Relaxed structures from a DFT study of these cases:
- a 2-atom Ni cluster on Ru(0001), with a full layer of H in fcc hollows
- a single Ni adatom on Ru(0001), with a full layer of H in fcc hollows
- a 3-atom Ni cluster on Ru(0001), with a full layer of H in fcc hollows

They can include metastable forms and reference structures, such as a clean host or a free molecule. Learned potentials proposed many of the starting structures, and made any amorphous part.

A slab (H16NiRu64, net moment 1.1 μB), relaxed in r2SCAN+rVV10 with the first 32 atoms held:
81
Lattice="10.788 0 0 -5.394 9.3427 0 0 0 25.9" pbc="T T F"
Ru -0.002 1.559 2
Ru 2.695 1.559 2
Ru 5.392 1.559 2
Ru 8.089 1.559 2
Ru -1.35 3.894 2
Ru 1.347 3.894 2
Ru 4.044 3.894 2
Ru 6.741 3.894 2
Ru -2.699 6.23 2
Ru -0.002 6.23 2
Ru 2.695 6.23 2
Ru 5.392 6.23 2
Ru -4.047 8.566 2
Ru -1.35 8.566 2
Ru 1.347 8.566 2
Ru 4.044 8.566 2
Ru 1.347 0.78 4.126
Ru 4.044 0.78 4.126
Ru 6.741 0.78 4.126
Ru 9.438 0.78 4.126
Ru -0.002 3.116 4.126
Ru 2.695 3.116 4.126
Ru 5.392 3.116 4.126
Ru 8.089 3.116 4.126
Ru -1.35 5.452 4.126
Ru 1.347 5.452 4.126
Ru 4.044 5.452 4.126
Ru 6.741 5.452 4.126
Ru -2.699 7.787 4.126
Ru -0.002 7.787 4.126
Ru 2.695 7.787 4.126
Ru 5.392 7.787 4.126
Ru -0.002 1.562 6.234
Ru 2.693 1.558 6.232
Ru 5.394 1.558 6.232
Ru 8.089 1.562 6.234
Ru -1.351 3.897 6.233
Ru 1.347 3.895 6.235
Ru 4.043 3.897 6.232
Ru 6.74 3.895 6.235
Ru -2.697 6.229 6.233
Ru -0.003 6.229 6.233
Ru 2.693 6.229 6.234
Ru 5.395 6.229 6.234
Ru -4.045 8.564 6.234
Ru -1.351 8.566 6.235
Ru 1.344 8.564 6.234
Ru 4.043 8.566 6.206
Ru 1.352 0.783 8.349
Ru 4.044 0.779 8.344
Ru 6.735 0.783 8.348
Ru 9.437 0.799 8.334
Ru 0.001 3.122 8.342
Ru 2.694 3.116 8.344
Ru 5.394 3.117 8.344
Ru 8.087 3.121 8.342
Ru 1.343 5.446 8.342
Ru 4.044 5.446 8.349
Ru 6.745 5.446 8.342
Ru -1.35 5.452 8.348
Ru -2.692 7.786 8.342
Ru -0.008 7.786 8.342
Ru 2.679 7.779 8.334
Ru 5.409 7.777 8.333
H 2.697 0.005 9.382
H 5.391 0.005 9.382
H 1.35 2.337 9.382
H 4.044 2.337 9.372
H 6.737 2.337 9.382
H 9.438 2.326 9.374
H -2.698 4.673 9.382
H -0.002 4.673 9.383
H 2.698 4.67 9.382
H 5.39 4.67 9.382
H -1.35 7.008 9.382
H 1.356 7.014 9.374
H 6.732 7.013 9.374
H 0.022 0.014 9.509
H 8.072 0.01 9.508
H 4.044 6.983 9.508
Ni 4.049 8.564 10.242

A slab (H16NiRu64), relaxed in RPBE with the first 32 atoms held:
81
Lattice="10.788 0 0 -5.394 9.3427 0 0 0 25.9" pbc="T T F"
Ru -0.002 1.559 2
Ru 2.695 1.559 2
Ru 5.392 1.559 2
Ru 8.089 1.559 2
Ru -1.35 3.894 2
Ru 1.347 3.894 2
Ru 4.044 3.894 2
Ru 6.741 3.894 2
Ru -2.699 6.23 2
Ru -0.002 6.23 2
Ru 2.695 6.23 2
Ru 5.392 6.23 2
Ru -4.047 8.566 2
Ru -1.35 8.566 2
Ru 1.347 8.566 2
Ru 4.044 8.566 2
Ru 1.347 0.78 4.126
Ru 4.044 0.78 4.126
Ru 6.741 0.78 4.126
Ru 9.438 0.78 4.126
Ru -0.002 3.116 4.126
Ru 2.695 3.116 4.126
Ru 5.392 3.116 4.126
Ru 8.089 3.116 4.126
Ru -1.35 5.452 4.126
Ru 1.347 5.452 4.126
Ru 4.044 5.452 4.126
Ru 6.741 5.452 4.126
Ru -2.699 7.787 4.126
Ru -0.002 7.787 4.126
Ru 2.695 7.787 4.126
Ru 5.392 7.787 4.126
Ru -0.002 1.56 6.283
Ru 2.693 1.558 6.279
Ru 5.395 1.558 6.279
Ru 8.09 1.56 6.283
Ru -1.35 3.896 6.28
Ru 1.347 3.894 6.282
Ru 4.044 3.897 6.279
Ru 6.74 3.894 6.282
Ru -2.697 6.229 6.28
Ru -0.003 6.229 6.28
Ru 2.694 6.23 6.283
Ru 5.394 6.23 6.283
Ru -4.046 8.564 6.283
Ru -1.35 8.566 6.282
Ru 1.346 8.564 6.283
Ru 4.044 8.566 6.253
Ru 1.352 0.784 8.441
Ru 4.044 0.779 8.437
Ru 6.735 0.784 8.441
Ru 9.438 0.792 8.433
Ru 0.001 3.123 8.434
Ru 2.694 3.116 8.437
Ru 5.393 3.116 8.437
Ru 8.086 3.122 8.434
Ru 1.343 5.446 8.434
Ru 4.044 5.445 8.442
Ru 6.745 5.446 8.434
Ru -1.35 5.452 8.442
Ru -2.691 7.787 8.434
Ru -0.009 7.787 8.434
Ru 2.685 7.782 8.433
Ru 5.403 7.781 8.433
H 2.697 0.005 9.494
H 5.391 0.005 9.494
H 1.35 2.337 9.494
H 4.044 2.337 9.487
H 6.737 2.337 9.494
H 9.438 2.328 9.484
H -2.697 4.674 9.495
H -0.004 4.674 9.495
H 2.697 4.67 9.494
H 5.391 4.67 9.494
H -1.35 7.006 9.495
H 1.355 7.013 9.484
H 6.733 7.013 9.484
H 0.025 0.017 9.626
H 8.064 0.016 9.626
H 4.043 6.978 9.626
Ni 4.045 8.565 10.423

A slab (H16Ni2Ru64, net moment 1.8 μB), relaxed in r2SCAN+rVV10 with the first 32 atoms held:
82
Lattice="10.788 0 0 -5.394 9.3427 0 0 0 25.9" pbc="T T F"
Ru -0.002 1.559 2
Ru 2.695 1.559 2
Ru 5.392 1.559 2
Ru 8.089 1.559 2
Ru -1.35 3.894 2
Ru 1.347 3.894 2
Ru 4.044 3.894 2
Ru 6.741 3.894 2
Ru -2.699 6.23 2
Ru -0.002 6.23 2
Ru 2.695 6.23 2
Ru 5.392 6.23 2
Ru -4.047 8.566 2
Ru -1.35 8.566 2
Ru 1.347 8.566 2
Ru 4.044 8.566 2
Ru 1.347 0.78 4.126
Ru 4.044 0.78 4.126
Ru 6.741 0.78 4.126
Ru 9.438 0.78 4.126
Ru -0.002 3.116 4.126
Ru 2.695 3.116 4.126
Ru 5.392 3.116 4.126
Ru 8.089 3.116 4.126
Ru -1.35 5.452 4.126
Ru 1.347 5.452 4.126
Ru 4.044 5.452 4.126
Ru 6.741 5.452 4.126
Ru -2.699 7.787 4.126
Ru -0.002 7.787 4.126
Ru 2.695 7.787 4.126
Ru 5.392 7.787 4.126
Ru 2.696 1.561 6.237
Ru 5.391 1.57 6.239
Ru 8.086 1.561 6.237
Ru -1.351 3.9 6.236
Ru 1.345 3.9 6.236
Ru 4.042 3.902 6.236
Ru 6.739 3.901 6.236
Ru -2.704 6.232 6.235
Ru -0.003 6.224 6.236
Ru 2.697 6.232 6.235
Ru 5.391 6.234 6.23
Ru -4.052 8.567 6.23
Ru -1.357 8.565 6.215
Ru 1.35 8.566 6.215
Ru 4.045 8.567 6.23
Ru -0.003 1.559 6.251
Ru 1.336 0.794 8.34
Ru 4.045 0.797 8.314
Ru 6.736 0.797 8.313
Ru 9.445 0.794 8.34
Ru -0.004 3.127 8.35
Ru 2.693 3.114 8.343
Ru 5.391 3.123 8.347
Ru 8.088 3.114 8.344
Ru -1.35 5.449 8.347
Ru 1.343 5.449 8.348
Ru 4.046 5.453 8.347
Ru 6.734 5.453 8.346
Ru -0.003 7.782 8.304
Ru 5.391 7.792 8.341
Ru -2.699 7.805 8.373
Ru 2.691 7.806 8.373
H 10.785 0.002 9.385
H 1.352 2.339 9.385
H 4.06 2.324 9.38
H 6.721 2.325 9.379
H 9.428 2.339 9.385
H -0.004 4.698 9.397
H 2.697 4.674 9.377
H 5.391 4.674 9.385
H 8.084 4.675 9.377
H -4.034 7.025 9.376
H 4.027 7.026 9.376
H -1.453 7.023 9.49
H 1.448 7.024 9.493
H -2.644 9.235 9.55
H 2.638 9.233 9.55
Ni -1.195 8.61 10.287
Ni 1.188 8.61 10.287
H -0.003 8.937 11.311

A slab (H16Ni2Ru64, net moment 1.9 μB), relaxed in r2SCAN+rVV10 with the first 32 atoms held:
82
Lattice="10.788 0 0 -5.394 9.3427 0 0 0 25.9" pbc="T T F"
Ru -0.002 1.559 2
Ru 2.695 1.559 2
Ru 5.392 1.559 2
Ru 8.089 1.559 2
Ru -1.35 3.894 2
Ru 1.347 3.894 2
Ru 4.044 3.894 2
Ru 6.741 3.894 2
Ru -2.699 6.23 2
Ru -0.002 6.23 2
Ru 2.695 6.23 2
Ru 5.392 6.23 2
Ru -4.047 8.566 2
Ru -1.35 8.566 2
Ru 1.347 8.566 2
Ru 4.044 8.566 2
Ru 1.347 0.78 4.126
Ru 4.044 0.78 4.126
Ru 6.741 0.78 4.126
Ru 9.438 0.78 4.126
Ru -0.002 3.116 4.126
Ru 2.695 3.116 4.126
Ru 5.392 3.116 4.126
Ru 8.089 3.116 4.126
Ru -1.35 5.452 4.126
Ru 1.347 5.452 4.126
Ru 4.044 5.452 4.126
Ru 6.741 5.452 4.126
Ru -2.699 7.787 4.126
Ru -0.002 7.787 4.126
Ru 2.695 7.787 4.126
Ru 5.392 7.787 4.126
Ru -0.003 1.556 6.237
Ru 2.694 1.564 6.215
Ru 5.398 1.562 6.236
Ru 8.085 1.557 6.236
Ru -1.35 3.895 6.25
Ru 1.345 3.897 6.231
Ru 4.041 3.897 6.235
Ru 6.737 3.892 6.236
Ru -2.701 6.231 6.237
Ru -0.001 6.228 6.231
Ru 2.693 6.229 6.231
Ru 5.387 6.228 6.236
Ru -4.056 8.561 6.238
Ru -1.347 8.562 6.215
Ru 1.347 8.563 6.236
Ru 4.038 8.563 6.236
Ru 1.334 0.77 8.314
Ru 4.049 0.783 8.309
Ru 6.744 0.785 8.347
Ru 9.439 0.781 8.343
Ru -0.017 3.118 8.342
Ru 5.398 3.118 8.347
Ru 8.08 3.111 8.349
Ru -1.357 5.438 8.342
Ru 1.343 5.45 8.341
Ru 4.04 5.455 8.347
Ru 6.741 5.452 8.343
Ru -2.714 7.783 8.314
Ru 2.696 7.783 8.347
Ru 5.388 7.785 8.347
Ru 2.681 3.105 8.371
Ru -0.018 7.781 8.372
H 6.721 2.327 9.397
H 9.44 2.331 9.385
H -2.703 4.68 9.385
H -0.002 4.673 9.386
H 2.689 4.654 9.376
H 5.389 4.676 9.379
H -4.046 7.03 9.379
H 1.326 7.014 9.377
H 4.044 7.009 9.384
H -5.377 9.335 9.38
H 2.696 9.341 9.378
H 1.458 2.345 9.543
H 3.99 2.406 9.48
H -1.287 7.102 9.544
H 0.031 9.263 9.481
Ni 2.723 1.395 10.289
Ni -1.478 8.672 10.289
H 3.048 0.205 11.317

A slab (H16Ni2Ru64), relaxed in RPBE with the first 32 atoms held:
82
Lattice="10.788 0 0 -5.394 9.3427 0 0 0 25.9" pbc="T T F"
Ru -0.002 1.559 2
Ru 2.695 1.559 2
Ru 5.392 1.559 2
Ru 8.089 1.559 2
Ru -1.35 3.894 2
Ru 1.347 3.894 2
Ru 4.044 3.894 2
Ru 6.741 3.894 2
Ru -2.699 6.23 2
Ru -0.002 6.23 2
Ru 2.695 6.23 2
Ru 5.392 6.23 2
Ru -4.047 8.566 2
Ru -1.35 8.566 2
Ru 1.347 8.566 2
Ru 4.044 8.566 2
Ru 1.347 0.78 4.126
Ru 4.044 0.78 4.126
Ru 6.741 0.78 4.126
Ru 9.438 0.78 4.126
Ru -0.002 3.116 4.126
Ru 2.695 3.116 4.126
Ru 5.392 3.116 4.126
Ru 8.089 3.116 4.126
Ru -1.35 5.452 4.126
Ru 1.347 5.452 4.126
Ru 4.044 5.452 4.126
Ru 6.741 5.452 4.126
Ru -2.699 7.787 4.126
Ru -0.002 7.787 4.126
Ru 2.695 7.787 4.126
Ru 5.392 7.787 4.126
Ru -0.001 1.557 6.3
Ru 2.699 1.56 6.287
Ru 5.393 1.565 6.288
Ru 8.086 1.559 6.287
Ru -1.349 3.899 6.284
Ru 1.347 3.899 6.284
Ru 4.045 3.9 6.283
Ru 6.741 3.9 6.283
Ru -2.701 6.231 6.283
Ru -0.001 6.227 6.288
Ru 2.699 6.231 6.283
Ru 5.393 6.232 6.276
Ru -4.048 8.565 6.278
Ru -1.355 8.563 6.265
Ru 1.352 8.563 6.265
Ru 4.046 8.565 6.278
Ru 1.339 0.793 8.432
Ru 4.045 0.791 8.408
Ru 6.74 0.791 8.408
Ru 9.447 0.793 8.432
Ru -0.001 3.125 8.445
Ru 2.695 3.115 8.436
Ru 5.393 3.119 8.438
Ru 8.091 3.115 8.436
Ru -1.348 5.449 8.439
Ru 1.346 5.45 8.439
Ru 4.049 5.452 8.438
Ru 6.737 5.452 8.438
Ru -0.001 7.787 8.402
Ru 5.393 7.79 8.429
Ru -2.696 7.803 8.475
Ru 2.694 7.803 8.475
H 10.787 0 9.491
H 1.357 2.338 9.497
H 4.061 2.323 9.487
H 6.725 2.323 9.487
H 9.429 2.338 9.497
H -0.001 4.696 9.504
H 2.701 4.675 9.488
H 5.393 4.671 9.494
H 8.085 4.675 9.489
H -4.036 7.021 9.49
H 4.034 7.021 9.49
H -1.45 7.022 9.616
H 1.45 7.022 9.617
H -2.645 9.23 9.678
H 2.643 9.228 9.679
Ni -1.208 8.601 10.459
Ni 1.206 8.6 10.46
H -0.001 8.764 11.547

A slab (H16Ni3Ru64, net moment 2.4 μB), relaxed in r2SCAN+rVV10 with the first 32 atoms held:
83
Lattice="10.788 0 0 -5.394 9.3427 0 0 0 25.9" pbc="T T F"
Ru -0.002 1.559 2
Ru 2.695 1.559 2
Ru 5.392 1.559 2
Ru 8.089 1.559 2
Ru -1.35 3.894 2
Ru 1.347 3.894 2
Ru 4.044 3.894 2
Ru 6.741 3.894 2
Ru -2.699 6.23 2
Ru -0.002 6.23 2
Ru 2.695 6.23 2
Ru 5.392 6.23 2
Ru -4.047 8.566 2
Ru -1.35 8.566 2
Ru 1.347 8.566 2
Ru 4.044 8.566 2
Ru 1.347 0.78 4.126
Ru 4.044 0.78 4.126
Ru 6.741 0.78 4.126
Ru 9.438 0.78 4.126
Ru -0.002 3.116 4.126
Ru 2.695 3.116 4.126
Ru 5.392 3.116 4.126
Ru 8.089 3.116 4.126
Ru -1.35 5.452 4.126
Ru 1.347 5.452 4.126
Ru 4.044 5.452 4.126
Ru 6.741 5.452 4.126
Ru -2.699 7.787 4.126
Ru -0.002 7.787 4.126
Ru 2.695 7.787 4.126
Ru 5.392 7.787 4.126
Ru -0.013 1.552 6.223
Ru 2.706 1.552 6.223
Ru 5.395 1.554 6.239
Ru 8.086 1.554 6.238
Ru -1.356 3.898 6.229
Ru 1.346 3.907 6.223
Ru 4.049 3.898 6.23
Ru 6.74 3.893 6.249
Ru -2.697 6.231 6.249
Ru 0.001 6.236 6.239
Ru 2.692 6.235 6.239
Ru 5.39 6.231 6.248
Ru -4.047 8.56 6.229
Ru -1.344 8.566 6.239
Ru 1.347 8.566 6.228
Ru 4.037 8.566 6.239
Ru 1.346 0.755 8.288
Ru 6.741 0.775 8.344
Ru -0.024 3.129 8.288
Ru 2.717 3.128 8.289
Ru 5.394 3.128 8.343
Ru 8.087 3.127 8.341
Ru -1.361 5.447 8.342
Ru 4.054 5.447 8.342
Ru -2.708 7.781 8.342
Ru 0.002 7.789 8.345
Ru 2.691 7.79 8.345
Ru 5.401 7.78 8.342
Ru 4.043 0.78 8.38
Ru 9.438 0.781 8.381
Ru 1.346 5.452 8.381
Ru 6.741 5.452 8.358
H 5.376 0.012 9.387
H 8.104 0.01 9.387
H 6.741 2.335 9.374
H -2.688 4.667 9.396
H 5.381 4.666 9.398
H -4.048 7.023 9.397
H -1.348 7.01 9.373
H 1.347 6.992 9.388
H 4.041 7.011 9.374
H 2.786 0.067 9.548
H 10.699 0.065 9.545
H 4.032 2.234 9.543
H 9.45 2.227 9.548
H 0.099 4.716 9.547
H 2.599 4.718 9.543
Ni 0.139 1.641 10.271
Ni 2.553 1.638 10.271
Ni 1.347 3.732 10.271
H 1.347 2.338 11.246

A slab (H16Ni3Ru64, net moment 2.6 μB), relaxed in r2SCAN+rVV10 with the first 32 atoms held:
83
Lattice="10.788 0 0 -5.394 9.3427 0 0 0 25.9" pbc="T T F"
Ru -0.002 1.559 2
Ru 2.695 1.559 2
Ru 5.392 1.559 2
Ru 8.089 1.559 2
Ru -1.35 3.894 2
Ru 1.347 3.894 2
Ru 4.044 3.894 2
Ru 6.741 3.894 2
Ru -2.699 6.23 2
Ru -0.002 6.23 2
Ru 2.695 6.23 2
Ru 5.392 6.23 2
Ru -4.047 8.566 2
Ru -1.35 8.566 2
Ru 1.347 8.566 2
Ru 4.044 8.566 2
Ru 1.347 0.78 4.126
Ru 4.044 0.78 4.126
Ru 6.741 0.78 4.126
Ru 9.438 0.78 4.126
Ru -0.002 3.116 4.126
Ru 2.695 3.116 4.126
Ru 5.392 3.116 4.126
Ru 8.089 3.116 4.126
Ru -1.35 5.452 4.126
Ru 1.347 5.452 4.126
Ru 4.044 5.452 4.126
Ru 6.741 5.452 4.126
Ru -2.699 7.787 4.126
Ru -0.002 7.787 4.126
Ru 2.695 7.787 4.126
Ru 5.392 7.787 4.126
Ru 0 1.564 6.239
Ru 2.692 1.564 6.239
Ru 5.39 1.56 6.247
Ru 8.091 1.56 6.248
Ru -1.345 3.894 6.239
Ru 1.346 3.895 6.229
Ru 4.038 3.894 6.239
Ru 6.74 3.889 6.23
Ru -2.688 6.224 6.222
Ru 0.001 6.226 6.239
Ru 2.692 6.226 6.239
Ru 5.381 6.224 6.222
Ru -4.048 8.579 6.222
Ru -1.345 8.569 6.23
Ru 1.346 8.564 6.248
Ru 4.038 8.569 6.23
Ru 4.053 0.778 8.344
Ru 9.427 0.778 8.344
Ru 0.001 3.119 8.346
Ru 2.691 3.119 8.345
Ru 5.399 3.109 8.344
Ru 8.081 3.109 8.344
Ru 1.346 5.448 8.346
Ru 6.74 5.428 8.289
Ru -2.678 7.8 8.289
Ru 0 7.798 8.344
Ru 2.692 7.798 8.344
Ru 5.37 7.8 8.29
Ru 1.346 0.781 8.379
Ru 6.74 0.78 8.359
Ru -1.351 5.452 8.379
Ru 4.042 5.452 8.379
H -1.35 2.339 9.377
H 1.347 2.322 9.388
H 4.041 2.339 9.377
H 6.74 2.351 9.397
H -0.017 4.682 9.388
H 2.708 4.681 9.388
H 1.346 7.008 9.377
H -0.014 9.338 9.398
H 2.705 9.339 9.398
H 0.085 0.045 9.536
H 2.608 0.046 9.535
H -2.617 4.727 9.537
H 5.311 4.726 9.535
H -1.356 6.912 9.536
H 4.05 6.913 9.536
Ni -2.84 6.311 10.27
Ni 5.533 6.311 10.27
Ni -4.047 8.403 10.271
H -4.047 7.009 11.245

A slab (H16Ni3Ru64), relaxed in RPBE with the first 32 atoms held:
83
Lattice="10.788 0 0 -5.394 9.3427 0 0 0 25.9" pbc="T T F"
Ru -0.002 1.559 2
Ru 2.695 1.559 2
Ru 5.392 1.559 2
Ru 8.089 1.559 2
Ru -1.35 3.894 2
Ru 1.347 3.894 2
Ru 4.044 3.894 2
Ru 6.741 3.894 2
Ru -2.699 6.23 2
Ru -0.002 6.23 2
Ru 2.695 6.23 2
Ru 5.392 6.23 2
Ru -4.047 8.566 2
Ru -1.35 8.566 2
Ru 1.347 8.566 2
Ru 4.044 8.566 2
Ru 1.347 0.78 4.126
Ru 4.044 0.78 4.126
Ru 6.741 0.78 4.126
Ru 9.438 0.78 4.126
Ru -0.002 3.116 4.126
Ru 2.695 3.116 4.126
Ru 5.392 3.116 4.126
Ru 8.089 3.116 4.126
Ru -1.35 5.452 4.126
Ru 1.347 5.452 4.126
Ru 4.044 5.452 4.126
Ru 6.741 5.452 4.126
Ru -2.699 7.787 4.126
Ru -0.002 7.787 4.126
Ru 2.695 7.787 4.126
Ru 5.392 7.787 4.126
Ru -0.01 1.554 6.276
Ru 2.704 1.554 6.276
Ru 5.394 1.554 6.286
Ru 8.087 1.554 6.286
Ru -1.353 3.896 6.28
Ru 1.347 3.905 6.276
Ru 4.046 3.896 6.28
Ru 6.741 3.892 6.297
Ru -2.696 6.231 6.298
Ru 0.002 6.234 6.287
Ru 2.692 6.234 6.287
Ru 5.39 6.231 6.297
Ru -4.047 8.563 6.28
Ru -1.345 8.566 6.287
Ru 1.347 8.566 6.274
Ru 4.038 8.566 6.286
Ru 1.347 0.76 8.389
Ru 6.741 0.775 8.434
Ru -0.019 3.126 8.389
Ru 2.713 3.126 8.389
Ru 5.395 3.127 8.433
Ru 8.087 3.126 8.432
Ru -1.36 5.448 8.433
Ru 4.054 5.448 8.433
Ru -2.707 7.78 8.433
Ru 0.003 7.79 8.434
Ru 2.691 7.79 8.435
Ru 5.4 7.78 8.433
Ru 4.044 0.78 8.483
Ru 9.438 0.78 8.483
Ru 1.347 5.452 8.483
Ru 6.741 5.452 8.452
H 5.381 0.008 9.501
H 8.1 0.008 9.501
H 6.74 2.334 9.484
H -2.688 4.667 9.506
H 5.381 4.666 9.506
H -4.047 7.021 9.506
H -1.347 7.011 9.484
H 1.347 6.996 9.501
H 4.04 7.011 9.484
H 2.788 0.06 9.668
H 10.697 0.058 9.665
H 4.04 2.234 9.663
H 9.443 2.228 9.668
H 0.094 4.722 9.667
H 2.603 4.723 9.664
Ni 0.12 1.629 10.446
Ni 2.574 1.628 10.446
Ni 1.347 3.754 10.445
H 1.348 2.337 11.438
